Relaxed structures from a DFT study of these cases:
- Sn on Ga's site near the interface of amorphous Al2O3 on amorphous InGa3Zn2O8
- Sn on Ga's site with added H near the interface of amorphous Al2O3 on amorphous InGa3Zn2O8

They can include metastable forms and reference structures, such as a clean host or a free molecule. Learned potentials proposed many of the starting structures, and made any amorphous part.

A periodic cell (Al52Ga29In10O158SnZn20, charge -1), relaxed in r2SCAN:
270
Lattice="11 0 0 0 11 0 0 0 25.3497" pbc="T T T"
Ga 8.377 3.89 0.226
O 7.882 9.368 0.229
O 0.295 9.905 0.275
In 2.521 3.9 0.418
Zn 7.588 0.328 0.697
Zn 3.625 0.687 0.672
O 5.677 7.185 0.801
Ga 5.556 5.223 0.946
Ga 9.597 9.081 0.93
Ga 3.401 7.325 1.004
O 3.696 5.468 1.141
O 5.791 3.175 1.199
O 8.948 5.45 1.162
In 10.972 6.182 1.24
O 1.501 7.723 1.197
O 8.984 2.804 1.611
O 2.993 2.296 1.668
Zn 10.929 2.866 1.688
O 3.285 10.122 1.72
O 0.367 0.984 1.761
Zn 1.438 9.722 1.901
O 6.28 0.328 2.144
O 8.995 10.55 2.129
O 0.782 4.465 2.313
O 9.868 7.784 2.331
Ga 6.034 2.065 2.603
O 3.919 7.826 2.747
O 6.016 5.468 2.789
Zn 8.309 6.373 2.786
O 7.277 7.975 3.136
Ga 10.29 0.374 3.16
Ga 5.623 7.266 3.232
Zn 8.688 3.626 3.292
Ga 2.808 1.998 3.444
Ga 3.833 9.864 3.44
In 7.29 9.998 3.448
O 0.372 9.822 3.601
O 7.271 2.394 3.937
O 4.643 2.495 3.852
Zn 4.781 4.532 3.884
O 0.975 6.723 3.87
Ga 10.718 8.057 3.963
O 2.822 0.334 4.123
Ga 1.27 4.817 4.062
O 9.992 1.85 4.276
O 8.72 5.196 4.312
Zn 2.834 7.127 4.32
O 5.416 9.799 4.361
O 1.737 2.942 4.553
O 3.114 5.189 4.634
O 8.663 10.655 4.915
O 2.959 8.917 5.015
O 5.13 7.222 5.077
Zn 1.591 10.317 5.148
Ga 8.299 1.487 5.229
Ga 5.484 2.399 5.556
O 5.904 4.212 5.597
O 10.029 7.962 5.635
Zn 10.679 2.917 5.844
O 0.52 4.697 5.805
Ga 4.66 8.87 5.929
O 6.657 1.12 6.15
In 7.802 4.957 6.222
Zn 4.811 5.845 6.317
O 8.751 2.838 6.503
In 2.425 3.822 6.501
Zn 10.734 6.296 6.615
O 4.025 2.402 6.703
In 9.092 9.529 6.677
O 0.503 10.254 6.689
O 4.548 10.474 6.951
O 7.052 9.113 7.142
O 0.917 2.442 7.403
O 9.186 5.691 7.503
O 1.317 7.037 7.492
Ga 6.323 10.782 7.462
O 6.309 6.008 7.567
O 3.65 5.067 7.651
O 4.216 8.067 7.692
Zn 1.434 0.57 7.751
Ga 0.795 8.718 7.803
O 8.729 0.2 8.069
Ga 4.405 1.909 8.426
In 7.997 2.218 8.49
O 10.047 8.824 8.495
Zn 2.935 6.716 8.59
Ga 3.833 9.79 8.595
O 6.089 1.19 8.72
In 6.183 7.794 8.721
O 3.103 0.723 8.85
Ga 5.406 4.826 8.866
O 2.011 9.503 8.884
O 7.086 4.014 9.041
Ga 0.317 2.738 9.175
Zn 8.759 5.139 9.302
O 9.604 3.205 9.528
O 5.512 9.726 9.499
O 0.2 0.844 9.617
O 4.449 3.303 9.621
O 1.587 3.943 9.735
O 4.759 6.353 9.769
Ga 9.54 10.893 9.758
O 7.737 7.188 10.009
Ga 9.45 7.864 9.979
Zn 1.862 0.052 10.335
O 10.177 6.233 10.28
Zn 6.248 0.244 10.569
O 8.189 0.981 10.557
O 2.258 6.947 10.685
Ga 3.025 3.308 10.784
O 9.756 9.459 10.985
In 0.822 5.398 11.161
O 2.984 9.853 11.286
O 2.403 1.72 11.472
Ga 4.096 6.389 11.522
In 9.161 2.534 11.688
Zn 7.592 6.211 11.841
Ga 2.176 8.392 11.947
O 0.026 3.509 11.967
O 3.308 4.668 11.973
O 5.314 1.046 12.055
O 8.281 4.415 12.176
O 5.728 6.115 12.375
Zn 3.662 0.23 12.49
O 10.344 1.032 12.791
Ga 1.092 1.572 12.823
Ga 9.8 9.08 12.848
O 8.377 7.876 12.884
O 3.482 7.541 12.961
O 0.604 8.342 12.985
Sn 6.387 8.7 13.077
Zn 4.758 4.597 13.301
O 0.61 5.662 13.26
O 2 0.081 13.511
Ga 6.302 1.576 13.532
O 8.158 2.057 13.695
O 6.141 3.454 13.73
Al 0.091 4.058 13.683
Al 7.884 4.008 13.868
O 6.755 10.598 13.944
O 1.295 2.851 14.09
Al 0.73 7.06 14.266
O 9.719 10.028 14.419
Ga 9.498 0.944 14.623
O 9.598 4.047 14.609
O 7.521 5.58 14.78
Al 3.781 7.506 14.785
O 4.263 5.698 14.953
O 5.776 7.699 15.015
O 3.385 9.314 15.088
O 2.135 6.786 15.236
Al 2.039 10.504 15.151
O 5.572 1.453 15.324
O 10.354 7.314 15.294
Al 6.576 0.034 15.624
O 3.245 3.439 15.638
Al 5.913 5.858 15.602
Al 8.789 6.523 15.695
Al 2.641 5.118 15.837
O 10.594 1.911 15.925
Al 1.564 2.559 15.861
Al 9.976 9.033 15.93
O 0.706 9.691 16.046
O 8.244 0.35 16.105
O 2.339 0.964 16.068
O 0.855 4.305 16.147
O 8.324 8.25 16.089
Al 4.789 2.809 16.199
Al 9.953 3.618 16.394
O 5.851 4.216 16.51
O 5.766 9.825 16.547
Al 6.649 8.259 16.692
Al 4.101 9.372 16.719
O 9.074 5.234 16.924
O 8.191 2.925 16.953
O 4.131 7.663 17.001
O 6.771 6.447 17.14
Al 7.403 4.468 17.332
Al 8.143 1.306 17.579
O 2.722 5.355 17.598
O 4.394 2.02 17.714
O 2.982 10.217 17.671
O 1.645 2.555 17.84
Al 1.214 9.659 17.78
Al 2.794 1.059 17.934
Al 2.967 7.008 18.143
O 10.294 9.158 18.142
O 10.405 3.498 18.24
Al 1.276 4.388 18.197
O 1.504 7.992 18.229
O 6.651 0.669 18.313
O 6.958 8.594 18.437
O 1 0.226 18.625
O 9.484 0.89 18.626
Al 0.057 1.851 18.589
O 0.225 5.777 18.587
Al 9.574 5.096 18.946
Al 7.36 6.894 18.901
Al 10.857 7.476 18.955
O 7.607 4.832 19.062
O 9.099 6.908 19.099
Al 5.239 1.607 19.222
Al 6.5 10.112 19.357
Al 9.571 10.273 19.383
O 3.514 0.953 19.7
O 4.868 9.389 19.696
O 3.567 6.855 19.783
O 1.978 4.289 20.032
O 6.076 2.966 20.13
O 6.078 6.495 20.076
O 8.061 10.07 20.244
O 0.588 1.908 20.306
Al 1.097 0.163 20.504
Al 6.267 4.754 20.497
O 5.861 0.518 20.623
O 2.219 9.751 20.612
O 9.88 4.733 20.678
O 0.296 7.524 20.68
Al 5.02 7.859 20.658
Al 3.885 10.491 20.688
Al 3.037 5.519 20.782
O 10.549 10.335 20.814
Al 1.433 3.086 21.222
O 4.476 4.653 21.386
Al 6.676 1.881 21.474
Al 0.152 5.849 21.519
Al 1.841 8.156 21.537
O 6.347 8.565 21.702
O 1.911 6.262 21.922
O 3.702 8.204 21.912
Al 7.709 9.567 21.909
O 8.355 2.362 21.983
O 7.289 4.91 22.026
Al 8.979 4.241 22.146
O 2.798 2.477 22.249
O 1.132 0.39 22.308
O 0.524 4.003 22.393
O 4.037 10.947 22.492
Al 10.739 10.178 22.613
Al 4.232 3.437 22.657
O 9.203 9.062 22.739
O 5.728 2.503 22.843
O 9.894 6.049 22.771
O 7.217 0.087 22.886
Al 2.602 0.852 23.05
O 0.92 8.82 23.05
Al 8.537 1.351 23.457
Al 6.671 5.773 23.452
O 5.095 6.391 23.522
Al 4.309 7.916 23.507
Al 5.489 10.793 23.538
Al 9.34 7.478 23.555
O 10.045 0.487 23.889
O 9.339 3.797 23.945
Al 0.105 3.991 24.064
O 7.677 7.106 24.063
O 5.458 9.147 24.203
O 4.114 3.507 24.423
O 2.178 0.588 24.707
O 2.968 8.018 24.652
Al 5.775 2.613 24.757
O 6.708 4.569 24.825
Al 1.138 8.39 24.788
O 5.189 0.884 24.89
O 7.606 1.929 24.863
O 0.987 5.186 24.997
O 10.348 7.706 25.002
O 0.566 2.616 25.087
Al 6.67 8.187 25.09
Al 0.463 0.766 25.228

A periodic cell (Al52Ga29In10O158SnZn20, charge -1), relaxed in r2SCAN:
270
Lattice="11 0 0 0 11 0 0 0 25.3497" pbc="T T T"
Ga 8.396 3.911 0.224
O 7.912 9.391 0.227
O 0.324 9.928 0.297
In 2.54 3.923 0.418
Zn 7.639 0.359 0.696
Zn 3.639 0.678 0.678
O 5.661 7.196 0.739
Ga 5.57 5.232 0.946
Ga 9.632 9.106 0.926
Ga 3.462 7.356 0.999
O 3.714 5.484 1.141
O 8.988 5.475 1.121
O 5.816 3.193 1.196
In 0.01 6.21 1.204
O 1.546 7.744 1.185
O 3.01 2.301 1.637
O 9.014 2.819 1.593
Zn 10.956 2.89 1.698
O 3.335 10.094 1.707
O 0.392 1.011 1.804
Zn 1.48 9.735 1.922
O 6.308 0.356 2.115
O 9.046 10.584 2.115
O 0.814 4.503 2.281
O 9.909 7.801 2.305
Ga 6.057 2.084 2.605
O 6.045 5.485 2.776
Zn 8.349 6.375 2.756
O 3.978 7.821 2.757
O 7.318 7.99 3.041
Ga 10.311 0.397 3.215
Zn 8.729 3.591 3.3
Ga 5.677 7.276 3.263
Ga 2.826 2.016 3.415
Ga 3.912 9.858 3.433
In 7.343 10.014 3.386
O 0.417 9.844 3.611
O 4.652 2.529 3.826
O 7.292 2.409 3.93
Zn 4.802 4.559 3.882
O 1.024 6.769 3.858
Ga 10.752 8.085 3.936
Ga 1.298 4.861 4.027
O 2.901 0.348 4.078
O 9.967 1.897 4.314
O 8.726 5.194 4.28
Zn 2.868 7.178 4.342
O 5.509 9.803 4.325
O 1.764 2.991 4.5
O 3.139 5.242 4.639
O 8.691 10.68 4.875
O 3.116 8.936 5.027
O 5.285 7.223 5.101
Zn 1.729 10.303 5.138
Ga 8.254 1.493 5.278
Ga 5.431 2.39 5.552
O 5.861 4.209 5.606
O 9.964 7.933 5.553
O 0.5 4.744 5.748
Zn 10.598 3.01 5.855
Ga 4.888 8.907 5.955
O 6.594 1.108 6.1
In 7.759 4.972 6.154
Zn 4.77 5.899 6.329
In 2.4 3.873 6.458
O 8.671 2.873 6.56
Zn 10.715 6.339 6.576
In 8.957 9.442 6.581
O 0.626 10.296 6.627
O 3.957 2.423 6.678
O 6.903 9.034 7.007
O 4.613 10.514 6.965
O 0.888 2.527 7.348
O 9.157 5.684 7.433
O 1.226 7.105 7.509
Ga 6.416 10.821 7.541
Zn 1.445 0.665 7.633
O 3.58 5.128 7.641
O 6.283 5.931 7.604
O 4.265 8.057 7.684
Ga 0.714 8.805 7.833
O 8.405 0.203 7.934
Ga 4.33 1.898 8.392
O 9.97 9.107 8.374
Ga 3.847 9.783 8.538
In 7.939 2.321 8.606
Zn 2.848 6.81 8.607
O 6.041 1.318 8.731
In 6.18 7.761 8.747
O 3.049 0.685 8.791
Ga 5.26 4.842 8.853
O 2.062 9.364 8.919
Ga 0.248 2.709 9.111
Zn 8.84 5.343 9.259
O 0.149 0.802 9.408
O 6.984 4.146 9.407
O 5.599 9.778 9.428
O 9.583 3.275 9.537
Ga 9.535 10.68 9.475
O 4.315 3.313 9.575
O 1.466 3.911 9.789
O 4.653 6.363 9.787
O 7.59 7.03 10.139
Zn 1.788 10.956 10.239
O 8.238 0.913 10.436
Zn 6.297 0.279 10.532
O 10.072 6.285 10.488
Ga 2.923 3.26 10.779
O 2.186 6.848 10.768
O 9.842 9.457 10.888
Ga 9.073 7.734 11.015
Zn 7.011 5.192 11.197
In 0.693 5.306 11.24
O 2.995 9.834 11.242
O 2.402 1.619 11.407
Ga 3.984 6.256 11.548
In 9.245 2.311 11.699
Ga 2.212 8.37 11.931
O 5.388 0.987 12.075
O 0.03 3.338 12.139
O 8.292 4.151 12.149
O 3.193 4.534 12.059
O 5.618 5.786 12.3
Zn 3.695 0.197 12.424
O 10.501 0.594 12.421
Ga 1.102 1.443 12.758
O 8.719 8.253 12.805
Ga 10.124 9.7 12.781
O 3.564 7.537 12.926
O 0.679 8.438 13.021
Sn 6.588 8.629 13.097
O 0.527 5.614 13.308
Zn 4.687 4.392 13.367
O 2.086 0.016 13.517
Ga 6.372 1.476 13.568
O 8.288 1.862 13.722
O 6.215 3.354 13.768
Al 0.17 3.986 13.903
Al 7.923 3.982 13.864
O 6.742 10.519 14.025
O 1.22 2.576 14.14
Al 0.708 7.08 14.229
O 9.807 10.17 14.58
O 9.559 3.92 14.662
Al 3.808 7.478 14.736
O 7.563 5.575 14.76
O 4.28 5.667 14.935
Ga 9.391 0.939 14.977
O 5.818 7.656 15.042
O 3.444 9.263 15.123
O 2.149 6.773 15.164
Al 2.107 10.457 15.157
O 5.555 1.413 15.348
O 10.383 7.293 15.336
O 3.269 3.419 15.583
Al 5.937 5.838 15.579
Al 8.809 6.515 15.716
Al 6.504 10.983 15.694
O 0.839 4.277 15.837
Al 2.616 5.109 15.784
Al 1.628 2.518 15.869
Al 10.039 8.999 15.961
O 2.372 0.919 16.102
O 10.566 1.876 16.146
O 8.346 8.248 16.086
O 0.79 9.619 16.061
Al 4.8 2.791 16.214
O 8.133 0.335 16.257
Al 9.931 3.614 16.443
O 5.864 4.203 16.503
O 5.757 9.762 16.627
Al 6.681 8.222 16.721
Al 4.103 9.281 16.773
O 9.092 5.223 16.943
O 8.178 2.92 17.044
O 4.141 7.577 17.04
O 6.814 6.409 17.149
Al 7.397 4.484 17.359
O 2.649 5.304 17.559
Al 8.07 1.321 17.708
O 4.388 2.033 17.742
O 3.012 10.181 17.706
O 1.669 2.589 17.799
Al 1.255 9.634 17.793
Al 2.806 1.029 17.942
O 10.313 9.155 18.14
O 10.461 3.528 18.245
Al 2.953 6.943 18.152
O 1.518 7.966 18.257
O 6.591 0.649 18.383
Al 1.318 4.355 18.361
Al 0.053 1.829 18.504
O 6.979 8.556 18.472
O 1.017 0.229 18.586
O 0.26 5.765 18.637
O 9.47 0.896 18.665
Al 7.379 6.865 18.938
Al 9.594 5.097 18.969
Al 10.877 7.471 18.98
O 7.626 4.83 19.091
O 9.123 6.9 19.107
Al 5.21 1.593 19.265
Al 6.484 10.069 19.396
Al 9.579 10.269 19.387
O 3.491 0.942 19.716
O 4.845 9.362 19.682
O 3.572 6.798 19.784
O 2.023 4.26 20.081
O 6.08 6.467 20.092
O 0.611 1.922 20.241
O 6.096 2.934 20.152
O 8.068 10.093 20.247
Al 1.112 0.181 20.481
Al 6.272 4.728 20.527
Al 5.023 7.839 20.649
O 2.214 9.754 20.61
O 5.813 0.485 20.67
O 9.895 4.731 20.694
O 0.297 7.527 20.708
Al 3.893 10.473 20.706
Al 3.06 5.511 20.841
O 10.57 10.341 20.804
Al 1.438 3.04 21.248
O 4.496 4.626 21.401
Al 6.689 1.832 21.501
Al 0.159 5.848 21.548
Al 1.843 8.17 21.549
O 6.366 8.586 21.647
O 1.915 6.266 21.944
O 3.71 8.208 21.895
Al 7.724 9.582 21.913
O 8.371 2.359 21.971
O 7.307 4.904 22.037
Al 8.984 4.222 22.15
O 1.131 0.441 22.283
O 2.817 2.468 22.267
O 0.535 3.986 22.395
O 4.024 10.927 22.511
Al 10.755 10.207 22.61
Al 4.253 3.421 22.674
O 9.221 9.078 22.732
O 9.905 6.047 22.795
O 7.23 0.118 22.868
O 5.745 2.489 22.855
Al 2.603 0.845 23.061
O 0.948 8.864 23.053
O 5.114 6.405 23.449
Al 8.571 1.386 23.466
Al 6.69 5.79 23.452
Al 4.336 7.933 23.492
Al 5.497 10.817 23.536
Al 9.361 7.494 23.556
O 10.064 0.498 23.896
O 9.354 3.764 23.936
Al 0.119 3.981 24.067
O 7.693 7.132 24.053
O 5.5 9.161 24.169
O 4.14 3.525 24.429
O 3.003 8.043 24.64
O 2.181 0.576 24.713
Al 5.789 2.617 24.769
O 6.73 4.594 24.824
Al 1.179 8.428 24.792
O 5.192 0.894 24.889
O 7.616 1.943 24.861
O 1.008 5.19 24.969
O 10.386 7.737 24.985
O 0.583 2.618 25.098
Al 6.697 8.213 25.088
Al 0.481 0.779 25.264

A periodic cell (Al52Ga29In10O158SnZn20, charge -1), relaxed in r2SCAN:
270
Lattice="11 0 0 0 11 0 0 0 25.3497" pbc="T T T"
Ga 8.382 3.899 0.225
O 7.904 9.39 0.237
O 0.317 9.935 0.304
In 2.529 3.904 0.424
Zn 7.636 0.351 0.697
Zn 3.652 0.663 0.651
O 5.651 7.206 0.771
Ga 5.556 5.231 0.931
Ga 9.619 9.097 0.939
Ga 3.448 7.346 0.982
O 8.991 5.447 1.141
O 3.704 5.477 1.139
O 5.821 3.172 1.195
In 0.012 6.2 1.235
O 1.537 7.745 1.192
O 3.026 2.277 1.639
O 8.99 2.782 1.589
Zn 10.924 2.878 1.685
O 3.312 10.123 1.729
O 0.411 1.008 1.787
Zn 1.468 9.709 1.925
O 6.294 0.288 2.113
O 9.026 10.561 2.143
O 0.828 4.456 2.269
O 9.883 7.786 2.32
Ga 6.035 2.022 2.574
O 3.944 7.824 2.747
O 6.021 5.462 2.766
Zn 8.328 6.355 2.755
O 7.289 7.96 3.09
Ga 10.335 0.368 3.171
Ga 5.64 7.25 3.242
Zn 8.68 3.551 3.286
Ga 2.801 1.934 3.401
In 7.313 9.978 3.443
Ga 3.858 9.841 3.451
O 0.397 9.808 3.621
O 4.641 2.436 3.814
Zn 4.78 4.475 3.818
O 0.979 6.699 3.814
O 7.273 2.31 3.923
Ga 1.291 4.792 4.023
Ga 10.727 8.04 3.955
O 2.82 0.292 4.139
O 9.992 1.825 4.29
O 8.705 5.146 4.253
Zn 2.828 7.103 4.278
O 5.44 9.779 4.376
O 1.759 2.919 4.496
O 3.137 5.173 4.595
O 8.67 10.587 4.948
O 2.99 8.867 5.015
O 5.188 7.186 5.08
Ga 8.303 1.413 5.231
Zn 1.619 10.248 5.194
Ga 5.467 2.326 5.519
O 5.873 4.14 5.538
O 10.027 7.905 5.608
O 0.543 4.676 5.757
Zn 10.613 2.965 5.863
Ga 4.681 8.808 5.934
O 6.644 1.065 6.142
In 7.762 4.902 6.135
Zn 4.788 5.78 6.265
In 2.434 3.75 6.43
O 8.717 2.774 6.489
Zn 10.764 6.275 6.617
O 4.006 2.3 6.667
In 9.103 9.433 6.715
O 0.57 10.155 6.764
O 4.533 10.383 6.989
O 7.036 9.057 7.134
O 0.915 2.45 7.377
O 9.217 5.523 7.361
Ga 6.315 10.722 7.426
O 6.296 5.903 7.515
O 1.374 6.976 7.471
O 3.66 4.961 7.605
Zn 1.385 0.572 7.739
O 4.24 7.969 7.698
Ga 0.787 8.62 7.917
O 8.769 0.153 8.057
Ga 4.354 1.778 8.387
In 7.969 2.155 8.469
O 10.009 8.61 8.461
Zn 2.961 6.602 8.568
Ga 3.83 9.671 8.639
O 6.051 1.087 8.71
In 6.195 7.695 8.678
O 3.05 0.595 8.833
Ga 5.384 4.695 8.796
O 7.065 3.929 9.036
O 2.043 9.28 9.047
Ga 0.328 2.742 9.148
Zn 8.741 5.157 9.166
O 9.604 3.184 9.499
O 0.235 0.862 9.563
O 4.393 3.178 9.578
O 5.489 9.595 9.582
O 1.583 3.903 9.815
O 4.747 6.17 9.761
O 7.801 7.015 9.802
Ga 9.56 10.952 9.76
O 10.33 6.137 10.023
Ga 9.494 7.785 10.146
Zn 1.817 10.907 10.333
O 8.137 0.977 10.514
Zn 6.176 0.206 10.581
Ga 3.017 3.18 10.794
O 10.133 9.559 10.828
O 2.376 6.777 10.879
In 0.728 5.307 11.216
O 3.055 9.828 11.348
O 2.284 1.642 11.484
Ga 4.156 6.141 11.538
In 9.115 2.615 11.593
Zn 7.689 6.206 11.674
O 5.182 1.089 12.023
Ga 2.348 8.313 11.98
O 0.005 3.407 12.123
O 3.43 4.472 12.052
O 8.291 4.474 12.14
O 9.011 7.636 12.09
O 5.861 6.446 12.268
Zn 3.518 0.3 12.529
O 10.12 0.894 12.615
Ga 10.071 9.02 12.614
Ga 0.864 1.515 12.782
O 0.791 8.286 13.005
Sn 5.839 8.391 12.963
O 3.719 7.594 13.068
O 0.668 5.564 13.291
Ga 6.191 1.752 13.421
O 1.826 0.032 13.493
O 8.042 2.216 13.489
O 6.025 3.63 13.679
Zn 4.2 4.149 13.77
Al 7.861 4.079 13.82
O 7.002 10.924 13.805
Al 0.138 4.005 13.929
Ga 8.828 0.528 14.027
O 1.186 2.611 14.172
Al 0.723 6.995 14.245
O 9.649 9.832 14.186
O 9.536 3.952 14.682
O 7.541 5.649 14.732
O 4.215 5.721 15.045
Al 3.734 7.524 14.969
O 5.735 7.665 15.016
O 3.327 9.364 15.109
O 5.511 1.507 15.241
O 10.315 7.281 15.214
Al 1.964 10.545 15.152
O 2.094 6.821 15.266
Al 6.554 0.114 15.511
O 3.298 3.465 15.503
Al 5.922 5.834 15.559
Al 8.768 6.526 15.738
Al 9.964 9.018 15.741
O 0.863 4.368 15.829
Al 1.489 2.527 15.944
Al 2.551 5.141 15.87
O 8.255 0.371 15.979
O 0.613 9.734 16.047
O 2.363 0.975 16.1
O 8.338 8.281 16.067
Al 4.803 2.816 16.224
O 5.755 9.853 16.377
O 10.772 2.013 16.471
Al 9.91 3.611 16.479
O 5.885 4.214 16.496
Al 6.646 8.297 16.63
Al 4.087 9.459 16.717
O 9.067 5.252 16.948
O 8.199 2.931 17.031
O 4.075 7.722 16.964
O 6.785 6.475 17.095
Al 7.407 4.474 17.378
Al 8.185 1.265 17.509
O 2.661 5.377 17.614
O 4.422 2.043 17.718
O 2.983 10.245 17.72
Al 1.169 9.71 17.802
O 1.785 2.714 17.854
Al 2.799 1.1 17.973
O 6.66 0.654 18.233
Al 2.943 7.045 18.152
O 1.51 8.044 18.231
O 10.474 3.65 18.315
O 10.357 9.223 18.3
Al 0.045 1.902 18.376
Al 1.306 4.426 18.43
O 6.902 8.639 18.372
O 1.037 0.321 18.588
O 9.46 0.912 18.64
O 0.266 5.867 18.669
Al 7.354 6.951 18.873
Al 9.598 5.181 18.98
Al 10.863 7.565 19.009
O 7.607 4.902 19.08
O 9.095 6.976 19.073
Al 5.281 1.636 19.221
Al 6.511 10.157 19.344
Al 9.561 10.335 19.435
O 3.564 0.989 19.711
O 4.88 9.442 19.714
O 3.578 6.885 19.78
O 6.086 3.032 20.111
O 2.012 4.35 20.13
O 6.09 6.563 20.073
O 0.599 2.003 20.208
O 8.052 10.014 20.24
Al 1.055 0.275 20.483
Al 6.28 4.819 20.508
O 5.969 0.583 20.586
O 2.16 9.819 20.605
O 9.874 4.827 20.71
O 0.274 7.596 20.74
Al 5.031 7.912 20.669
Al 3.83 10.499 20.679
Al 3.062 5.597 20.853
O 10.516 10.463 20.864
Al 1.421 3.092 21.248
O 4.504 4.712 21.406
Al 6.713 1.957 21.451
Al 0.154 5.907 21.559
Al 1.817 8.234 21.565
O 6.328 8.605 21.75
O 3.689 8.278 21.897
Al 7.717 9.584 21.924
O 8.382 2.408 21.984
O 7.303 4.956 22.036
O 1.911 6.339 21.96
Al 8.997 4.287 22.169
O 1.136 0.51 22.289
O 2.818 2.528 22.26
O 0.511 4.029 22.401
O 4.055 10.989 22.458
Al 10.748 10.257 22.635
Al 4.257 3.478 22.659
O 5.751 2.541 22.828
O 9.906 6.08 22.823
O 9.219 9.095 22.751
O 7.247 0.108 22.891
Al 2.625 0.897 23.042
O 0.944 8.922 23.073
Al 8.553 1.386 23.454
Al 6.674 5.818 23.459
O 5.098 6.441 23.485
Al 4.324 7.974 23.49
Al 5.511 10.827 23.509
Al 9.344 7.52 23.58
O 10.061 0.523 23.91
O 9.351 3.805 23.955
Al 0.114 4.008 24.077
O 7.678 7.146 24.079
O 5.462 9.196 24.214
O 4.141 3.543 24.425
O 2.984 8.053 24.64
O 2.195 0.587 24.692
Al 5.786 2.63 24.749
O 6.715 4.604 24.825
Al 1.162 8.438 24.798
O 5.188 0.913 24.856
O 7.61 1.951 24.856
O 1.012 5.205 24.987
O 10.378 7.743 25.006
O 0.591 2.631 25.093
Al 6.67 8.23 25.1
Al 0.495 0.785 25.249
